Relaxed structures: F-43m ZnSe(100) on R-3m NaHoS2(10-14)

4 cells of ZnSe(100) on 2 of NaHoS2(10-14), with [01-1] along [1-210]; the film is strained by −0.2% and −1.5% in the plane and +1.0% along its normal. The learned potential PET-MAD placed the film on the substrate, for up to three pairs of terminations. DFT then relaxed up to 6 Å on each side of the interface, with the rest of the substrate held and the rest of the film rigid, and the same atoms of each slab alone.

The interface (14 Ho, 14 Na, 28 S, 28 Se and 28 Zn atoms), relaxed in r2SCAN+rVV10:
112
Lattice="7.8649 0 0 0 7.9703 0 0 0 50.4" pbc="T T F"
S 1.969 6.377 6.599
S 5.901 6.377 6.599
Na 0.003 4.295 6.727
Na 3.935 4.295 6.727
S 1.967 2.114 6.806
S 5.899 2.114 6.806
Ho 0.002 0.184 6.891
Ho 3.934 0.184 6.891
S 0 0.345 9.536
S 3.933 0.345 9.536
Ho 1.966 2.267 9.538
Ho 5.899 2.267 9.538
Na 1.965 6.213 9.527
Na 5.897 6.213 9.527
S 3.931 4.143 9.628
S 7.864 4.143 9.628
S 1.966 2.31 12.302
S 5.899 2.31 12.302
Na 0 0.209 12.377
Na 3.932 0.209 12.377
Ho 0 4.194 12.377
Ho 3.932 4.194 12.377
S 1.966 6.079 12.452
S 5.899 6.079 12.452
S 0 4.25 15.1
S 3.932 4.25 15.1
Na 1.966 2.15 15.176
Na 5.899 2.15 15.176
Ho 1.966 6.135 15.176
Ho 5.899 6.135 15.176
S 0 0.049 15.251
S 3.933 0.049 15.251
S 1.966 6.191 17.899
S 5.899 6.191 17.899
Ho 0 0.105 17.974
Ho 3.932 0.105 17.974
S 1.966 1.989 18.05
S 5.899 1.989 18.05
Na 0 4.09 17.974
Na 3.932 4.09 17.974
S 0.006 0.189 20.699
S 3.927 0.157 20.692
Ho 1.987 2.045 20.763
Ho 5.88 2.056 20.809
S 3.923 3.959 20.839
Na 1.927 6.031 20.791
Na 5.943 6.042 20.772
S 0.006 3.89 20.863
Na 0.023 0.093 23.549
S 5.797 2.173 23.491
Ho 3.903 4.183 23.544
Na 3.932 7.853 23.529
S 2.038 2.115 23.588
Ho 7.858 3.965 23.568
S 1.859 5.851 23.583
S 5.966 5.916 23.692
Zn 3.206 1.919 25.725
Zn 7.105 6.097 25.767
Se 7.533 0.282 26.5
Se 7.589 3.892 26.483
Se 3.656 4.107 26.466
Se 3.598 7.744 26.486
Zn 5.546 0.076 27.919
Zn 5.599 3.947 27.949
Zn 1.617 7.953 27.92
Zn 1.667 4.056 27.951
Se 1.672 2.02 29.327
Se 5.597 5.996 29.315
Se 5.584 2.01 29.391
Se 1.655 6.006 29.381
Zn 3.604 2.02 30.801
Zn 7.584 2.019 30.786
Zn 3.65 6.001 30.784
Zn 7.535 5.999 30.792
Se 3.627 0.024 32.202
Se 7.559 0.024 32.202
Se 3.627 4.01 32.202
Se 7.559 4.01 32.202
Zn 1.66 0.025 33.639
Zn 5.593 0.025 33.639
Zn 1.66 4.01 33.639
Zn 5.593 4.01 33.639
Se 1.66 2.017 35.051
Se 5.593 2.017 35.051
Se 1.66 6.002 35.051
Se 5.593 6.002 35.051
Zn 3.627 2.017 36.489
Zn 7.559 2.017 36.489
Zn 3.627 6.002 36.489
Zn 7.559 6.002 36.489
Se 3.627 0.024 37.901
Se 7.559 0.024 37.901
Se 3.627 4.01 37.901
Se 7.559 4.01 37.901
Zn 1.66 0.025 39.338
Zn 5.593 0.025 39.338
Zn 1.66 4.01 39.338
Zn 5.593 4.01 39.338
Se 1.655 2.031 40.749
Se 5.589 2.003 40.75
Se 1.657 5.988 40.75
Se 5.588 6.016 40.749
Zn 3.621 2.018 42.203
Zn 7.555 2.017 42.204
Zn 3.623 6.003 42.204
Zn 7.554 6.004 42.203
Se 3.353 0.025 43.668
Se 7.814 0.025 43.67
Se 3.882 4.01 43.67
Se 7.285 4.011 43.668
Zn 5.583 0.029 43.805
Zn 1.651 4.014 43.805

The strained slab of F-43m ZnSe(100) alone (28 Se and 28 Zn atoms), relaxed in r2SCAN+rVV10:
56
Lattice="7.8649 0 0 0 7.9703 0 0 0 30.72" pbc="T T F"
Zn 3.628 2.022 6.598
Zn 7.56 6.007 6.599
Se 7.56 0.281 6.731
Se 7.561 3.763 6.731
Se 3.628 4.266 6.731
Se 3.628 7.749 6.731
Zn 1.662 0.028 8.219
Zn 5.594 0.029 8.219
Zn 1.662 4.014 8.219
Zn 5.594 4.014 8.219
Se 1.675 2.021 9.653
Se 5.579 2.021 9.653
Se 1.647 6.006 9.653
Se 5.608 6.006 9.653
Zn 3.627 2.021 11.098
Zn 7.56 2.021 11.08
Zn 3.627 6.006 11.08
Zn 7.56 6.006 11.098
Se 3.626 0.028 12.5
Se 7.558 0.028 12.5
Se 3.626 4.013 12.5
Se 7.558 4.013 12.5
Zn 1.659 0.028 13.937
Zn 5.592 0.028 13.937
Zn 1.659 4.013 13.937
Zn 5.592 4.013 13.937
Se 1.659 2.021 15.35
Se 5.592 2.021 15.35
Se 1.659 6.006 15.35
Se 5.592 6.006 15.35
Zn 3.626 2.021 16.787
Zn 7.558 2.021 16.787
Zn 3.626 6.006 16.787
Zn 7.558 6.006 16.787
Se 3.626 0.028 18.2
Se 7.558 0.028 18.2
Se 3.626 4.013 18.2
Se 7.558 4.013 18.2
Zn 1.659 0.028 19.637
Zn 5.592 0.028 19.637
Zn 1.659 4.013 19.637
Zn 5.592 4.013 19.637
Se 1.654 2.034 21.047
Se 5.588 2.006 21.048
Se 1.656 5.992 21.048
Se 5.587 6.019 21.047
Zn 3.62 2.022 22.501
Zn 7.554 2.021 22.502
Zn 3.622 6.006 22.502
Zn 7.553 6.007 22.501
Se 3.352 0.029 23.967
Se 7.813 0.028 23.968
Se 3.881 4.013 23.968
Se 7.284 4.014 23.967
Zn 5.582 0.033 24.103
Zn 1.65 4.018 24.103

The interface (14 Ho, 14 Na, 28 S, 28 Se and 28 Zn atoms), relaxed in r2SCAN+rVV10:
112
Lattice="7.8649 0 0 0 7.9703 0 0 0 53.76" pbc="T T F"
S 1.969 6.377 6.776
S 5.901 6.377 6.776
Na 0.003 4.295 6.903
Na 3.935 4.295 6.903
S 1.967 2.114 6.983
S 5.899 2.114 6.983
Ho 0.002 0.184 7.067
Ho 3.934 0.184 7.067
S 0 0.345 9.712
S 3.933 0.345 9.712
Ho 1.966 2.267 9.714
Ho 5.899 2.267 9.714
Na 1.965 6.213 9.703
Na 5.897 6.213 9.703
S 3.931 4.143 9.804
S 7.864 4.143 9.804
S 1.966 2.31 12.478
S 5.899 2.31 12.478
Na 0 0.209 12.553
Na 3.932 0.209 12.553
Ho 0 4.194 12.553
Ho 3.932 4.194 12.553
S 1.966 6.079 12.628
S 5.899 6.079 12.628
S 0 4.25 15.277
S 3.932 4.25 15.277
S 0 0.049 15.427
S 3.933 0.049 15.427
Na 1.966 2.15 15.352
Na 5.899 2.15 15.352
Ho 1.966 6.135 15.352
Ho 5.899 6.135 15.352
S 1.966 6.191 18.076
S 5.899 6.191 18.076
Ho 0 0.105 18.151
Ho 3.932 0.105 18.151
S 1.966 1.989 18.226
S 5.899 1.989 18.226
Na 0 4.09 18.151
Na 3.932 4.09 18.151
S 0 0.161 20.873
S 3.932 0.165 20.88
Ho 1.968 2.027 20.97
Ho 5.896 2.027 20.97
S 0 3.942 20.977
S 3.932 3.915 21.026
Na 1.984 6.045 20.987
Na 5.881 6.045 20.987
Ho 0 4.097 23.585
S 1.924 2.155 23.686
S 5.94 2.155 23.686
Ho 3.932 4.045 23.692
Na -0.001 7.965 23.779
Na 3.932 7.951 23.77
S 1.989 5.842 23.869
S 5.875 5.842 23.869
Se 3.928 2.629 26.543
Se 7.861 6.577 26.574
Zn 2.433 2.952 28.272
Zn 5.423 2.951 28.273
Zn 1.479 6.919 28.29
Zn 6.376 6.918 28.289
Se 1.952 0.931 29.611
Se 5.903 0.93 29.611
Se 1.984 4.903 29.629
Se 5.872 4.903 29.629
Zn 3.928 0.871 31.052
Zn 7.861 0.92 31.077
Zn 7.861 4.85 31.054
Zn 3.928 4.892 31.102
Se 3.93 2.873 32.48
Se 7.863 2.893 32.493
Se 3.93 6.881 32.492
Se 7.863 6.867 32.466
Zn 1.964 2.891 33.92
Zn 5.897 2.891 33.92
Zn 1.964 6.876 33.92
Zn 5.897 6.876 33.92
Se 1.964 0.898 35.333
Se 5.897 0.898 35.333
Se 1.964 4.883 35.333
Se 5.897 4.883 35.333
Zn 3.93 0.898 36.77
Zn 7.863 0.898 36.77
Zn 3.93 4.883 36.77
Zn 7.863 4.883 36.77
Se 3.93 2.891 38.183
Se 7.863 2.891 38.183
Se 3.93 6.876 38.183
Se 7.863 6.876 38.183
Zn 1.964 2.891 39.62
Zn 5.897 2.891 39.62
Zn 1.964 6.876 39.62
Zn 5.897 6.876 39.62
Se 1.964 0.898 41.033
Se 5.897 0.898 41.033
Se 1.964 4.883 41.033
Se 5.897 4.883 41.033
Zn 0.019 0.9 42.466
Zn 3.911 0.901 42.464
Zn 3.952 4.886 42.466
Zn 7.843 4.887 42.464
Se 3.929 2.892 43.896
Se 7.857 2.893 43.893
Se 3.925 6.878 43.893
Se 7.861 6.877 43.896
Zn 5.896 2.398 45.245
Zn 1.96 3.383 45.241
Zn 1.964 6.383 45.245
Zn 5.893 7.368 45.241
Se 5.885 0.895 46.97
Se 1.953 4.88 46.97

The strained slab of F-43m ZnSe(100) alone (28 Se and 28 Zn atoms), relaxed in r2SCAN+rVV10:
56
Lattice="7.8649 0 0 0 7.9703 0 0 0 33.6" pbc="T T F"
Se 3.932 2.885 6.574
Se 0 6.871 6.573
Zn 2.459 2.899 8.326
Zn 5.403 2.9 8.328
Zn 1.471 6.885 8.327
Zn 6.392 6.884 8.325
Se 1.964 0.905 9.66
Se 5.898 0.905 9.659
Se 1.966 4.89 9.659
Se 5.896 4.891 9.659
Zn 3.931 0.877 11.108
Zn 7.863 0.928 11.111
Zn 3.931 4.913 11.111
Zn 7.864 4.862 11.108
Se 3.93 2.895 12.509
Se 7.863 2.896 12.53
Se 3.93 6.881 12.53
Se 7.863 6.88 12.509
Zn 1.964 2.896 13.955
Zn 5.897 2.896 13.955
Zn 1.964 6.881 13.955
Zn 5.897 6.881 13.955
Se 1.964 0.903 15.368
Se 5.897 0.903 15.368
Se 1.964 4.888 15.368
Se 5.897 4.888 15.368
Zn 3.93 0.903 16.805
Zn 7.863 0.903 16.805
Zn 3.93 4.888 16.805
Zn 7.863 4.888 16.805
Se 3.93 2.896 18.218
Se 7.863 2.896 18.218
Se 3.93 6.881 18.218
Se 7.863 6.881 18.218
Zn 1.964 2.896 19.655
Zn 5.897 2.896 19.655
Zn 1.964 6.881 19.655
Zn 5.897 6.881 19.655
Se 1.964 0.903 21.067
Se 5.897 0.903 21.067
Se 1.964 4.888 21.067
Se 5.897 4.888 21.067
Zn 0.019 0.905 22.501
Zn 3.911 0.906 22.499
Zn 3.952 4.891 22.501
Zn 7.843 4.891 22.499
Se 3.929 2.897 23.931
Se 7.857 2.898 23.928
Se 3.925 6.883 23.928
Se 7.861 6.882 23.931
Zn 5.896 2.403 25.279
Zn 1.96 3.388 25.276
Zn 1.963 6.388 25.279
Zn 5.893 7.373 25.276
Se 5.885 0.9 27.004
Se 1.953 4.885 27.004
